Relaxed surfaces of La2CoHfO6 (P21/c)

Miller indices refer to the conventional cell with roughly a = 8.1 Å, b = 5.7 Å, c = 5.8 Å, beta = 90.3°. A slab's termination, or an adsorbate's site, needn't be the most stable one. Unless it was free, the lattice is the bulk crystal's, which may come from another functional.

A (11-1) slab with O added as an adsorbate (Co12Hf12La24O73), relaxed in r2SCAN+U with the first 34 atoms held:
121
Lattice="8.0366 0 0 0.4441 18.3822 0 0 0 26.4134" pbc="T T F"
O 6.053 0.544 6.738
O 2.258 9.735 6.738
O 1.838 6.46 7.161
O 6.076 15.651 7.16
La 7.781 1.839 7.549
La 3.985 11.029 7.549
O 1.906 0.808 7.617
O 6.146 10 7.622
La 4.124 1.718 7.654
La 0.328 10.909 7.654
O 6.712 6.163 7.794
O 4.396 7.74 7.762
O 2.916 15.354 7.793
O 0.599 16.932 7.762
O 5.836 3.261 7.959
Hf 2.4 8.11 7.986
O 2.04 12.452 7.959
Hf 6.64 17.301 7.986
Hf 6.334 8.033 8.21
Hf 2.538 17.225 8.209
O 2.693 3.72 8.27
O 6.933 12.912 8.27
La 4.478 5.262 8.582
La 0.683 14.453 8.584
O 0.325 8.587 8.656
O 4.564 17.779 8.656
La 0.692 5.37 8.761
La 4.933 14.56 8.761
O 6.794 0.68 9.296
O 2.997 9.871 9.296
O 0.197 3.18 9.734
O 2.652 6.854 9.731
O 4.437 12.372 9.734
O 6.892 16.045 9.731
Co 2.233 2.755 9.942
Co 6.473 11.939 9.937
Co 6.18 2.749 9.972
Co 2.407 11.925 9.959
O 4.167 2.125 10.138
O 0.395 11.34 10.14
O 6.015 7.87 10.181
O 2.248 17.042 10.187
O 5.598 4.77 10.62
O 1.855 13.966 10.6
La 3.897 0.007 11.084
O 0.21 6.149 11.125
La 8.124 9.215 11.082
La 7.947 0.072 11.189
O 2.49 4.386 11.247
La 4.131 9.24 11.222
O 6.722 13.591 11.242
O 4.476 15.353 11.224
O 1.792 1.469 11.549
O 6.02 10.666 11.507
Hf 2.259 6.382 11.718
Hf 6.248 6.401 11.682
Hf 2.465 15.58 11.719
Hf 6.529 15.596 11.699
O 2.72 11.349 11.945
O 6.478 2.177 11.95
O 1.977 8.367 12.229
O 0.487 15.919 12.214
O 6.292 17.599 12.173
La 0.395 3.587 12.3
O 4.255 6.731 12.282
La 4.626 12.77 12.275
La 0.55 12.697 12.416
La 4.301 3.466 12.485
O 6.823 8.012 12.855
O 2.946 17.205 12.922
O 6.541 5.028 13.239
O 4.024 1.239 13.329
O 2.662 14.13 13.264
O 0.349 10.581 13.44
Co 6.083 0.952 13.516
Co 2.284 10.055 13.506
Co 6.341 10.115 13.484
Co 2.103 0.955 13.57
O 1.664 5.771 13.593
O 0.138 0.622 13.716
O 4.285 9.725 13.729
O 6.21 15.076 13.665
O 1.981 2.976 13.935
O 5.992 12.179 14.062
La 8.281 16.635 14.618
La 0.271 7.448 14.72
O 4.172 4.7 14.829
La 4.068 7.439 14.758
O 0.4 13.634 14.84
La 4.537 16.53 14.755
O 6.105 2.627 15.03
O 6.294 18.069 14.995
Hf 6.222 4.656 15.13
O 2.011 8.998 15.161
Hf 2.423 13.858 15.251
O 2.203 0.379 15.424
Hf 2.154 4.496 15.422
O 6.539 9.466 15.378
Hf 6.442 13.786 15.446
O 4.409 13.994 15.496
O 8.134 4.408 15.659
O 6.164 6.592 15.805
O 2.25 15.747 15.827
La 4.617 10.92 15.913
O 2.455 11.964 15.934
La 0.332 10.813 16.029
La 0.119 1.699 16.106
La 4.202 1.531 16.181
O 2.305 6.43 16.158
O 6.672 15.707 16.262
O 2.364 3.006 16.706
O 6.532 12.212 16.702
O 0.507 17.774 16.806
O 4.279 8.707 16.909
Co 2.474 17.405 16.871
Co 6.314 8.243 16.974
O 4.486 17.586 16.96
Co 6.583 17.568 16.971
Co 2.223 8.178 17.056
O 0.27 8.611 17.173
O 6.161 0.964 17.419

A (11-1) slab with O added as an adsorbate (Co12Hf12La24O73, net moment 2 μB), relaxed in r2SCAN+U with the first 34 atoms held:
121
Lattice="8.0366 0 0 0.4441 18.3822 0 0 0 26.4134" pbc="T T F"
O 6.053 0.544 6.738
O 2.258 9.735 6.738
O 1.838 6.46 7.161
O 6.076 15.651 7.16
La 7.781 1.839 7.549
La 3.985 11.029 7.549
O 1.906 0.808 7.617
O 6.146 10 7.622
La 4.124 1.718 7.654
La 0.328 10.909 7.654
O 6.712 6.163 7.794
O 4.396 7.74 7.762
O 2.916 15.354 7.793
O 0.599 16.932 7.762
O 5.836 3.261 7.959
Hf 2.4 8.11 7.986
O 2.04 12.452 7.959
Hf 6.64 17.301 7.986
Hf 6.334 8.033 8.21
Hf 2.538 17.225 8.209
O 2.693 3.72 8.27
O 6.933 12.912 8.27
La 4.478 5.262 8.582
La 0.683 14.453 8.584
O 0.325 8.587 8.656
O 4.564 17.779 8.656
La 0.692 5.37 8.761
La 4.933 14.56 8.761
O 6.794 0.68 9.296
O 2.997 9.871 9.296
O 0.197 3.18 9.734
O 2.652 6.854 9.731
O 4.437 12.372 9.734
O 6.892 16.045 9.731
Co 2.232 2.762 9.949
Co 6.47 11.936 9.934
Co 6.179 2.753 9.97
Co 2.405 11.921 9.958
O 4.155 2.128 10.141
O 0.391 11.337 10.136
O 6.011 7.869 10.179
O 2.24 17.051 10.186
O 5.609 4.774 10.617
O 1.847 13.963 10.589
La 3.909 0.012 11.1
O 0.205 6.152 11.132
La 8.12 9.214 11.082
La 7.927 0.075 11.199
O 2.477 4.392 11.239
La 4.131 9.241 11.219
O 6.72 13.588 11.241
O 4.476 15.35 11.217
O 6.022 10.668 11.503
O 1.791 1.458 11.609
Hf 2.257 6.39 11.718
Hf 6.24 6.406 11.685
Hf 2.463 15.577 11.7
Hf 6.531 15.59 11.705
O 6.509 2.181 11.934
O 2.715 11.348 11.947
O 1.979 8.375 12.218
O 0.485 15.912 12.213
O 6.295 17.586 12.192
La 0.377 3.618 12.3
O 4.251 6.73 12.285
La 4.627 12.769 12.276
La 0.549 12.694 12.409
La 4.302 3.48 12.486
O 6.816 8.018 12.858
O 2.944 17.199 12.893
O 6.522 5.033 13.246
O 2.661 14.119 13.246
O 4.1 1.282 13.293
O 0.351 10.574 13.444
Co 2.111 0.992 13.535
Co 6.084 0.965 13.527
Co 2.283 10.056 13.506
Co 6.334 10.116 13.484
O 1.663 5.778 13.594
O 4.278 9.726 13.72
O 6.192 15.074 13.672
O 0.077 0.639 13.757
O 1.993 2.987 13.908
O 5.988 12.172 14.063
La 8.308 16.677 14.612
La 0.264 7.463 14.738
La 4.494 16.549 14.736
O 4.165 4.713 14.833
La 4.065 7.457 14.766
O 0.392 13.608 14.835
O 6.275 18.096 15.05
O 6.087 2.646 15.107
Hf 6.212 4.675 15.147
O 2.02 8.994 15.155
Hf 2.418 13.852 15.231
O 2.316 0.328 15.258
Hf 2.147 4.506 15.404
O 6.526 9.465 15.382
Hf 6.439 13.805 15.444
O 4.403 13.985 15.499
O 8.135 4.411 15.628
O 6.163 6.597 15.833
O 2.243 15.75 15.755
La 4.616 10.939 15.918
O 2.448 11.963 15.942
La 0.321 10.833 16.016
La 0.115 1.704 16.072
La 4.197 1.537 16.176
O 2.294 6.429 16.165
O 6.678 15.722 16.297
O 2.332 2.97 16.661
O 6.527 12.225 16.702
O 0.615 17.822 16.735
Co 2.497 17.415 16.849
O 4.273 8.717 16.918
Co 6.307 8.26 16.988
O 4.419 17.57 16.959
Co 6.541 17.58 16.978
Co 2.223 8.185 17.063
O 0.267 8.621 17.164
O 6.146 0.932 17.469

A (11-1) slab with O added as an adsorbate (Co12Hf12La24O73, net moment 2 μB), relaxed in r2SCAN+U with the first 34 atoms held:
121
Lattice="8.0366 0 0 0.4441 18.3822 0 0 0 26.4134" pbc="T T F"
O 6.053 0.544 6.738
O 2.258 9.735 6.738
O 1.838 6.46 7.161
O 6.076 15.651 7.16
La 7.781 1.839 7.549
La 3.985 11.029 7.549
O 1.906 0.808 7.617
O 6.146 10 7.622
La 4.124 1.718 7.654
La 0.328 10.909 7.654
O 6.712 6.163 7.794
O 4.396 7.74 7.762
O 2.916 15.354 7.793
O 0.599 16.932 7.762
O 5.836 3.261 7.959
Hf 2.4 8.11 7.986
O 2.04 12.452 7.959
Hf 6.64 17.301 7.986
Hf 6.334 8.033 8.21
Hf 2.538 17.225 8.209
O 2.693 3.72 8.27
O 6.933 12.912 8.27
La 4.478 5.262 8.582
La 0.683 14.453 8.584
O 0.325 8.587 8.656
O 4.564 17.779 8.656
La 0.692 5.37 8.761
La 4.933 14.56 8.761
O 6.794 0.68 9.296
O 2.997 9.871 9.296
O 0.197 3.18 9.734
O 2.652 6.854 9.731
O 4.437 12.372 9.734
O 6.892 16.045 9.731
Co 2.229 2.766 9.949
Co 6.469 11.935 9.932
Co 6.177 2.747 9.963
Co 2.406 11.925 9.959
O 4.147 2.127 10.139
O 0.391 11.34 10.137
O 6.009 7.875 10.179
O 2.241 17.055 10.188
O 5.603 4.774 10.618
O 1.854 13.963 10.594
La 3.908 0.009 11.104
O 0.204 6.152 11.128
La 8.121 9.221 11.084
La 7.926 0.066 11.207
La 4.125 9.249 11.223
O 6.723 13.586 11.23
O 4.472 15.349 11.197
O 2.477 4.383 11.257
O 6.016 10.668 11.501
O 1.803 1.454 11.624
Hf 2.253 6.386 11.719
Hf 6.238 6.415 11.68
Hf 2.467 15.583 11.704
Hf 6.523 15.586 11.699
O 6.487 2.179 11.916
O 2.715 11.351 11.948
O 1.975 8.368 12.227
O 0.482 15.904 12.209
O 6.28 17.583 12.199
La 0.364 3.614 12.302
O 4.248 6.731 12.284
La 4.629 12.776 12.276
La 0.551 12.702 12.41
La 4.311 3.472 12.482
O 6.818 8.021 12.853
O 2.962 17.197 12.899
O 6.528 5.057 13.246
O 4.083 1.288 13.346
O 2.669 14.136 13.258
O 0.343 10.588 13.436
Co 2.085 0.968 13.546
Co 6.086 0.973 13.527
Co 2.272 10.061 13.509
Co 6.333 10.118 13.481
O 1.663 5.77 13.601
O 6.152 15.036 13.638
O 0.069 0.588 13.708
O 4.269 9.725 13.729
O 1.889 2.958 13.961
O 5.982 12.171 14.064
La 8.303 16.624 14.618
La 0.244 7.449 14.737
La 4.037 7.463 14.755
O 0.392 13.67 14.823
La 4.519 16.52 14.762
O 4.148 4.655 14.852
O 6.127 2.657 14.961
O 6.331 18.067 15.043
Hf 6.199 4.681 15.135
O 1.991 8.988 15.154
Hf 2.417 13.859 15.238
O 2.242 0.343 15.302
Hf 2.122 4.507 15.427
O 6.525 9.471 15.379
Hf 6.434 13.8 15.441
O 4.396 13.979 15.519
O 8.105 4.464 15.69
O 6.12 6.615 15.803
O 2.262 15.763 15.804
La 4.616 10.941 15.911
O 2.436 11.955 15.888
La 0.315 10.809 16.026
La 4.195 1.592 16.123
La 0.087 1.729 16.05
O 2.298 6.428 16.17
O 6.647 15.715 16.221
O 2.322 2.987 16.688
O 6.537 12.221 16.701
Co 2.478 17.435 16.845
O 0.498 17.797 16.766
O 4.257 8.728 16.911
O 4.495 17.634 16.917
Co 6.568 17.656 16.868
Co 6.285 8.256 16.98
Co 2.208 8.18 17.065
O 0.248 8.602 17.169
O 6.143 1.058 17.335

A (11-1) slab with O added as an adsorbate (Co12Hf12La24O73, net moment 2 μB), relaxed in r2SCAN+U with the first 34 atoms held:
121
Lattice="8.0366 0 0 0.4441 18.3822 0 0 0 26.4134" pbc="T T F"
O 6.053 0.544 6.738
O 2.258 9.735 6.738
O 1.838 6.46 7.161
O 6.076 15.651 7.16
La 7.781 1.839 7.549
La 3.985 11.029 7.549
O 1.906 0.808 7.617
O 6.146 10 7.622
La 4.124 1.718 7.654
La 0.328 10.909 7.654
O 6.712 6.163 7.794
O 4.396 7.74 7.762
O 2.916 15.354 7.793
O 0.599 16.932 7.762
O 5.836 3.261 7.959
Hf 2.4 8.11 7.986
O 2.04 12.452 7.959
Hf 6.64 17.301 7.986
Hf 6.334 8.033 8.21
Hf 2.538 17.225 8.209
O 2.693 3.72 8.27
O 6.933 12.912 8.27
La 4.478 5.262 8.582
La 0.683 14.453 8.584
O 0.325 8.587 8.656
O 4.564 17.779 8.656
La 0.692 5.37 8.761
La 4.933 14.56 8.761
O 6.794 0.68 9.296
O 2.997 9.871 9.296
O 0.197 3.18 9.734
O 2.652 6.854 9.731
O 4.437 12.372 9.734
O 6.892 16.045 9.731
Co 2.229 2.763 9.945
Co 6.471 11.939 9.938
Co 6.183 2.742 9.962
Co 2.406 11.922 9.961
O 4.164 2.13 10.132
O 0.391 11.343 10.143
O 6.014 7.871 10.182
O 2.242 17.045 10.183
O 5.608 4.772 10.612
O 1.857 13.983 10.597
La 3.9 0.016 11.094
O 0.21 6.153 11.128
La 8.123 9.213 11.088
La 7.95 0.059 11.195
O 2.485 4.378 11.247
La 4.127 9.239 11.219
O 6.712 13.595 11.245
O 4.47 15.379 11.235
O 6.017 10.661 11.499
O 1.801 1.467 11.581
Hf 2.259 6.375 11.714
Hf 6.245 6.401 11.681
Hf 2.457 15.589 11.711
Hf 6.523 15.599 11.712
O 6.481 2.17 11.933
O 2.714 11.346 11.946
O 1.976 8.354 12.23
O 0.482 15.908 12.214
O 6.294 17.605 12.189
La 0.38 3.579 12.303
O 4.253 6.731 12.28
La 4.625 12.769 12.281
La 0.541 12.701 12.416
La 4.309 3.449 12.46
O 6.822 8.008 12.864
O 2.901 17.278 12.892
O 6.531 5.036 13.242
O 2.669 14.137 13.249
O 4.016 1.275 13.319
O 0.343 10.584 13.431
Co 2.092 0.918 13.48
Co 6.092 0.951 13.511
Co 2.274 10.046 13.506
Co 6.334 10.113 13.48
O 1.682 5.721 13.591
O 0.169 0.565 13.691
O 4.272 9.724 13.725
O 6.19 15.078 13.675
O 1.857 2.855 13.977
O 5.986 12.172 14.057
La 8.304 16.651 14.629
La 0.251 7.404 14.742
La 4.065 7.465 14.744
O 4.161 4.582 14.831
O 0.393 13.632 14.831
La 4.488 16.575 14.757
O 6.18 2.613 14.976
O 6.302 18.088 15.019
Hf 6.213 4.641 15.128
O 1.989 8.963 15.143
Hf 2.423 13.849 15.229
O 2.32 0.349 15.262
Hf 2.145 4.495 15.409
O 6.523 9.463 15.377
Hf 6.438 13.813 15.454
O 4.403 13.971 15.515
O 8.132 4.494 15.656
O 6.112 6.584 15.798
O 2.25 15.743 15.768
La 4.623 10.946 15.916
O 2.444 11.941 15.887
La 0.224 1.698 15.994
La 0.32 10.804 16.007
La 4.183 1.559 16.083
O 2.337 6.401 16.157
O 6.672 15.722 16.299
O 2.321 2.971 16.677
O 6.543 12.217 16.695
O 0.614 17.838 16.748
Co 2.487 17.403 16.848
O 4.26 8.718 16.9
O 4.414 17.586 16.933
Co 2.217 8.162 17.049
Co 6.291 8.237 16.967
Co 6.545 17.624 16.974
O 0.253 8.569 17.149
O 6.114 0.968 17.425

A (11-1) slab with O added as an adsorbate (Co12Hf12La24O73, net moment 4 μB), relaxed in r2SCAN+U with the first 34 atoms held:
121
Lattice="8.0366 0 0 0.4441 18.3822 0 0 0 26.4134" pbc="T T F"
O 6.053 0.544 6.738
O 2.258 9.735 6.738
O 1.838 6.46 7.161
O 6.076 15.651 7.16
La 7.781 1.839 7.549
La 3.985 11.029 7.549
O 1.906 0.808 7.617
O 6.146 10 7.622
La 4.124 1.718 7.654
La 0.328 10.909 7.654
O 6.712 6.163 7.794
O 4.396 7.74 7.762
O 2.916 15.354 7.793
O 0.599 16.932 7.762
O 5.836 3.261 7.959
Hf 2.4 8.11 7.986
O 2.04 12.452 7.959
Hf 6.64 17.301 7.986
Hf 6.334 8.033 8.21
Hf 2.538 17.225 8.209
O 2.693 3.72 8.27
O 6.933 12.912 8.27
La 4.478 5.262 8.582
La 0.683 14.453 8.584
O 0.325 8.587 8.656
O 4.564 17.779 8.656
La 0.692 5.37 8.761
La 4.933 14.56 8.761
O 6.794 0.68 9.296
O 2.997 9.871 9.296
O 0.197 3.18 9.734
O 2.652 6.854 9.731
O 4.437 12.372 9.734
O 6.892 16.045 9.731
Co 2.229 2.769 9.947
Co 6.474 11.938 9.939
Co 6.18 2.746 9.962
Co 2.409 11.925 9.963
O 4.156 2.13 10.135
O 0.396 11.344 10.144
O 6.013 7.876 10.182
O 2.243 17.053 10.186
O 5.605 4.776 10.614
O 1.861 13.987 10.601
La 3.892 0.018 11.095
O 0.21 6.156 11.128
La 8.127 9.214 11.085
La 7.948 0.065 11.192
La 4.128 9.244 11.221
O 6.714 13.598 11.237
O 4.469 15.383 11.232
O 2.486 4.376 11.252
O 6.018 10.665 11.499
O 1.8 1.468 11.597
Hf 2.26 6.375 11.716
Hf 6.244 6.405 11.681
Hf 2.46 15.593 11.714
Hf 6.524 15.602 11.705
O 6.478 2.174 11.925
O 2.718 11.357 11.95
O 1.974 8.353 12.235
O 0.481 15.912 12.21
O 6.293 17.606 12.176
La 0.382 3.581 12.309
O 4.253 6.736 12.282
La 4.63 12.78 12.28
La 0.543 12.705 12.418
La 4.308 3.443 12.469
O 6.823 8.018 12.859
O 2.898 17.276 12.904
O 6.538 5.049 13.243
O 4.011 1.265 13.324
O 2.673 14.157 13.263
O 0.346 10.589 13.432
Co 2.087 0.914 13.495
Co 6.092 0.954 13.503
Co 2.278 10.055 13.509
Co 6.337 10.118 13.48
O 1.676 5.717 13.591
O 0.167 0.564 13.694
O 4.276 9.73 13.729
O 6.184 15.069 13.661
O 1.868 2.862 13.977
O 5.994 12.177 14.054
La 8.311 16.642 14.613
La 0.255 7.415 14.729
O 4.161 4.599 14.841
La 4.062 7.467 14.75
O 0.402 13.646 14.827
La 4.51 16.576 14.76
O 6.167 2.622 14.938
O 6.305 18.071 14.991
Hf 6.213 4.646 15.125
O 1.992 8.968 15.145
Hf 2.43 13.86 15.246
O 2.301 0.34 15.294
Hf 2.145 4.49 15.418
O 6.527 9.47 15.376
Hf 6.446 13.816 15.45
O 4.41 13.963 15.521
O 8.127 4.457 15.668
O 6.127 6.589 15.796
O 2.26 15.75 15.819
La 4.628 10.953 15.916
O 2.446 11.949 15.894
La 0.201 1.711 15.996
La 0.324 10.807 16.012
La 4.2 1.55 16.085
O 2.32 6.404 16.156
O 6.683 15.716 16.271
O 2.329 2.973 16.687
O 6.551 12.218 16.693
O 0.564 17.803 16.766
O 4.262 8.717 16.897
Co 2.494 17.402 16.879
O 4.463 17.616 16.937
Co 6.614 17.613 16.938
Co 2.214 8.164 17.05
Co 6.297 8.243 16.963
O 0.257 8.583 17.156
O 6.179 0.989 17.354

A (11-1) slab with O added as an adsorbate (Co12Hf12La24O73), relaxed in r2SCAN+U with the first 34 atoms held:
121
Lattice="8.0366 0 0 0.4441 18.3822 0 0 0 26.4134" pbc="T T F"
O 6.053 0.544 6.738
O 2.258 9.735 6.738
O 1.838 6.46 7.161
O 6.076 15.651 7.16
La 7.781 1.839 7.549
La 3.985 11.029 7.549
O 1.906 0.808 7.617
O 6.146 10 7.622
La 4.124 1.718 7.654
La 0.328 10.909 7.654
O 6.712 6.163 7.794
O 4.396 7.74 7.762
O 2.916 15.354 7.793
O 0.599 16.932 7.762
O 5.836 3.261 7.959
Hf 2.4 8.11 7.986
O 2.04 12.452 7.959
Hf 6.64 17.301 7.986
Hf 6.334 8.033 8.21
Hf 2.538 17.225 8.209
O 2.693 3.72 8.27
O 6.933 12.912 8.27
La 4.478 5.262 8.582
La 0.683 14.453 8.584
O 0.325 8.587 8.656
O 4.564 17.779 8.656
La 0.692 5.37 8.761
La 4.933 14.56 8.761
O 6.794 0.68 9.296
O 2.997 9.871 9.296
O 0.197 3.18 9.734
O 2.652 6.854 9.731
O 4.437 12.372 9.734
O 6.892 16.045 9.731
Co 6.471 11.935 9.933
Co 6.179 2.747 9.967
Co 2.23 2.768 9.951
Co 2.403 11.923 9.957
O 4.148 2.13 10.138
O 0.39 11.338 10.135
O 6.01 7.874 10.178
O 2.237 17.049 10.188
O 5.61 4.774 10.618
O 1.847 13.963 10.594
La 3.905 0.015 11.106
O 0.207 6.157 11.124
La 8.124 9.22 11.082
La 7.918 0.072 11.214
La 4.126 9.241 11.223
O 6.727 13.584 11.241
O 4.475 15.332 11.208
O 2.482 4.386 11.254
O 6.016 10.667 11.498
O 1.778 1.455 11.629
Hf 2.256 6.383 11.72
Hf 6.242 6.415 11.68
Hf 2.462 15.583 11.705
Hf 6.525 15.581 11.695
O 6.498 2.176 11.923
O 2.712 11.344 11.943
O 1.972 8.366 12.236
O 0.484 15.912 12.231
O 6.283 17.577 12.199
La 0.37 3.617 12.3
O 4.251 6.733 12.282
La 4.621 12.768 12.27
La 0.554 12.699 12.418
La 4.323 3.476 12.492
O 6.818 8.026 12.848
O 2.985 17.188 12.886
O 6.543 5.063 13.25
O 4.07 1.3 13.291
O 2.666 14.126 13.255
O 0.344 10.584 13.436
Co 6.068 0.963 13.54
Co 2.277 10.061 13.506
Co 6.33 10.123 13.479
Co 2.09 0.997 13.556
O 1.652 5.769 13.597
O 4.275 9.721 13.722
O 6.179 15.069 13.658
O 0.057 0.589 13.763
O 1.917 2.974 13.948
O 5.956 12.174 14.067
La 8.225 16.658 14.614
La 0.262 7.474 14.719
La 4.519 16.538 14.72
O 4.159 4.714 14.847
La 4.053 7.458 14.763
O 0.391 13.631 14.833
O 6.095 2.669 14.966
Hf 6.211 4.69 15.139
O 6.205 18.071 15.064
O 2.006 9.012 15.164
Hf 2.415 13.876 15.236
O 2.299 0.334 15.275
Hf 2.139 4.51 15.424
O 6.537 9.479 15.376
Hf 6.432 13.8 15.455
O 4.393 14.037 15.523
O 8.113 4.417 15.702
O 6.156 6.624 15.805
O 2.232 15.802 15.761
La 4.613 10.929 15.913
O 2.453 11.979 15.895
La 0.321 10.83 16.026
La 0.074 1.781 16.108
La 4.263 1.575 16.197
O 2.285 6.442 16.16
O 6.71 15.679 16.26
O 2.368 3.002 16.683
O 6.522 12.217 16.706
Co 2.466 17.445 16.809
O 4.272 8.721 16.911
O 0.708 17.832 16.872
Co 6.31 8.264 16.981
Co 6.602 17.602 17.045
Co 2.21 8.188 17.066
O 4.221 17.58 17.099
O 0.26 8.632 17.177
O 6.205 1.155 17.371

A (11-1) slab with O added as an adsorbate (Co12Hf12La24O73), relaxed in r2SCAN+U with the first 34 atoms held:
121
Lattice="8.0366 0 0 0.4441 18.3822 0 0 0 26.4134" pbc="T T F"
O 6.053 0.544 6.738
O 2.258 9.735 6.738
O 1.838 6.46 7.161
O 6.076 15.651 7.16
La 7.781 1.839 7.549
La 3.985 11.029 7.549
O 1.906 0.808 7.617
O 6.146 10 7.622
La 4.124 1.718 7.654
La 0.328 10.909 7.654
O 6.712 6.163 7.794
O 4.396 7.74 7.762
O 2.916 15.354 7.793
O 0.599 16.932 7.762
O 5.836 3.261 7.959
Hf 2.4 8.11 7.986
O 2.04 12.452 7.959
Hf 6.64 17.301 7.986
Hf 6.334 8.033 8.21
Hf 2.538 17.225 8.209
O 2.693 3.72 8.27
O 6.933 12.912 8.27
La 4.478 5.262 8.582
La 0.683 14.453 8.584
O 0.325 8.587 8.656
O 4.564 17.779 8.656
La 0.692 5.37 8.761
La 4.933 14.56 8.761
O 6.794 0.68 9.296
O 2.997 9.871 9.296
O 0.197 3.18 9.734
O 2.652 6.854 9.731
O 4.437 12.372 9.734
O 6.892 16.045 9.731
Co 2.237 2.754 9.945
Co 6.47 11.937 9.936
Co 6.194 2.742 9.965
Co 2.398 11.915 9.955
O 4.183 2.141 10.141
O 0.383 11.335 10.136
O 6.027 7.865 10.187
O 2.239 17.03 10.187
O 5.629 4.774 10.618
O 1.845 13.944 10.592
La 3.881 0.042 11.117
O 0.222 6.141 11.15
La 8.127 9.213 11.09
La 7.923 0.073 11.208
La 4.132 9.236 11.215
O 4.472 15.298 11.215
O 2.502 4.392 11.259
O 6.719 13.582 11.257
O 1.764 1.466 11.505
O 6.019 10.668 11.514
Hf 2.27 6.387 11.72
Hf 6.26 6.406 11.698
Hf 2.46 15.568 11.693
Hf 6.512 15.584 11.695
O 6.509 2.166 11.947
O 2.701 11.337 11.942
O 1.998 8.382 12.201
O 0.477 15.893 12.218
O 6.256 17.569 12.211
La 0.377 3.599 12.267
O 4.268 6.737 12.277
La 4.607 12.75 12.26
La 0.547 12.691 12.414
La 4.349 3.483 12.459
O 6.842 8.002 12.877
O 2.988 17.154 12.891
O 6.525 5.021 13.265
O 2.656 14.108 13.257
O 4.104 1.335 13.352
Co 2.087 0.937 13.504
Co 2.267 10.046 13.509
Co 6.33 10.108 13.491
O 0.334 10.589 13.45
Co 6.068 0.939 13.566
O 1.749 5.828 13.632
O 4.272 9.722 13.725
O 6.195 15.105 13.695
O 0.034 0.517 13.765
O 1.75 2.977 14.034
O 5.94 12.195 14.087
La 8.216 16.623 14.579
La 4.029 7.445 14.736
La 4.465 16.534 14.71
O 4.166 4.61 14.83
La 0.244 7.398 14.794
O 0.369 13.651 14.849
O 6.196 18.062 15.125
O 6.19 2.637 15.205
Hf 6.214 4.665 15.173
O 1.992 8.982 15.159
Hf 2.4 13.853 15.23
O 2.317 0.322 15.397
Hf 2.153 4.523 15.423
O 6.519 9.464 15.391
Hf 6.409 13.777 15.463
O 4.378 14.062 15.542
O 8.141 4.615 15.701
O 6.079 6.601 15.829
O 2.177 15.774 15.751
La 4.6 10.906 15.921
O 2.44 11.954 15.871
La 0.292 1.739 15.959
La 0.315 10.788 16.029
La 4.203 1.526 16.177
O 2.358 6.431 16.202
O 6.693 15.706 16.351
O 2.346 2.978 16.69
O 6.514 12.208 16.712
Co 2.429 17.377 16.832
O 0.649 17.829 16.827
O 4.256 8.733 16.935
Co 6.267 8.244 16.993
Co 6.588 17.504 17.043
Co 2.229 8.179 17.08
O 4.183 17.414 17.108
O 0.251 8.584 17.166
O 5.975 0.765 17.614

A (11-1) slab with O added as an adsorbate (Co12Hf12La24O73, net moment 4 μB), relaxed in r2SCAN+U with the first 34 atoms held:
121
Lattice="8.0366 0 0 0.4441 18.3822 0 0 0 26.4134" pbc="T T F"
O 6.053 0.544 6.738
O 2.258 9.735 6.738
O 1.838 6.46 7.161
O 6.076 15.651 7.16
La 7.781 1.839 7.549
La 3.985 11.029 7.549
O 1.906 0.808 7.617
O 6.146 10 7.622
La 4.124 1.718 7.654
La 0.328 10.909 7.654
O 6.712 6.163 7.794
O 4.396 7.74 7.762
O 2.916 15.354 7.793
O 0.599 16.932 7.762
O 5.836 3.261 7.959
Hf 2.4 8.11 7.986
O 2.04 12.452 7.959
Hf 6.64 17.301 7.986
Hf 6.334 8.033 8.21
Hf 2.538 17.225 8.209
O 2.693 3.72 8.27
O 6.933 12.912 8.27
La 4.478 5.262 8.582
La 0.683 14.453 8.584
O 0.325 8.587 8.656
O 4.564 17.779 8.656
La 0.692 5.37 8.761
La 4.933 14.56 8.761
O 6.794 0.68 9.296
O 2.997 9.871 9.296
O 0.197 3.18 9.734
O 2.652 6.854 9.731
O 4.437 12.372 9.734
O 6.892 16.045 9.731
Co 2.239 2.754 9.944
Co 6.469 11.934 9.936
Co 6.191 2.743 9.967
Co 2.398 11.916 9.956
O 4.183 2.134 10.139
O 0.384 11.332 10.135
O 6.028 7.861 10.186
O 2.248 17.036 10.191
O 5.625 4.772 10.618
O 1.85 13.947 10.596
La 3.881 0.04 11.123
O 0.222 6.142 11.145
La 8.123 9.211 11.089
La 7.925 0.079 11.208
La 4.133 9.231 11.211
O 4.471 15.309 11.224
O 2.503 4.39 11.26
O 6.714 13.579 11.252
O 1.771 1.468 11.507
O 6.018 10.665 11.511
Hf 2.268 6.388 11.72
Hf 6.258 6.401 11.703
Hf 2.46 15.571 11.702
Hf 6.511 15.58 11.688
O 2.702 11.34 11.944
O 6.5 2.172 11.956
O 1.997 8.383 12.197
O 0.476 15.9 12.193
O 6.26 17.565 12.221
La 0.38 3.603 12.27
O 4.267 6.742 12.272
La 4.602 12.751 12.264
La 0.546 12.691 12.415
La 4.348 3.48 12.467
O 6.839 7.998 12.879
O 2.96 17.155 12.925
O 6.524 5.007 13.264
O 2.64 14.121 13.272
O 4.098 1.326 13.356
O 0.335 10.584 13.444
Co 2.089 0.95 13.503
Co 2.267 10.04 13.499
Co 6.328 10.104 13.489
Co 6.06 0.936 13.569
O 1.733 5.826 13.622
O 0.037 0.546 13.748
O 4.272 9.718 13.718
O 6.226 15.093 13.688
O 1.749 2.976 14.041
O 5.936 12.181 14.081
La 8.218 16.641 14.539
La 4.044 7.45 14.737
La 4.497 16.512 14.717
O 4.167 4.671 14.794
La 0.251 7.405 14.795
O 0.373 13.584 14.849
O 6.216 18.073 15.133
Hf 6.213 4.678 15.184
O 1.998 8.993 15.158
O 6.15 2.659 15.312
Hf 2.393 13.856 15.256
Hf 2.174 4.536 15.418
O 6.522 9.461 15.387
O 2.276 0.397 15.48
Hf 6.417 13.764 15.456
O 4.382 14.057 15.515
O 0.111 4.605 15.679
O 6.092 6.607 15.844
O 2.133 15.753 15.821
La 4.597 10.906 15.922
O 2.447 11.968 15.921
La 0.305 1.794 15.955
La 0.316 10.803 16.018
O 2.354 6.446 16.195
La 4.238 1.484 16.284
O 6.702 15.676 16.331
O 2.373 3.014 16.697
O 6.506 12.2 16.713
Co 2.403 17.432 16.677
O 0.605 17.854 16.689
O 4.26 8.737 16.935
Co 6.279 8.254 16.998
O 4.154 17.389 16.956
Co 6.666 17.462 17.027
Co 2.233 8.193 17.076
O 0.257 8.593 17.167
O 5.916 0.648 17.722
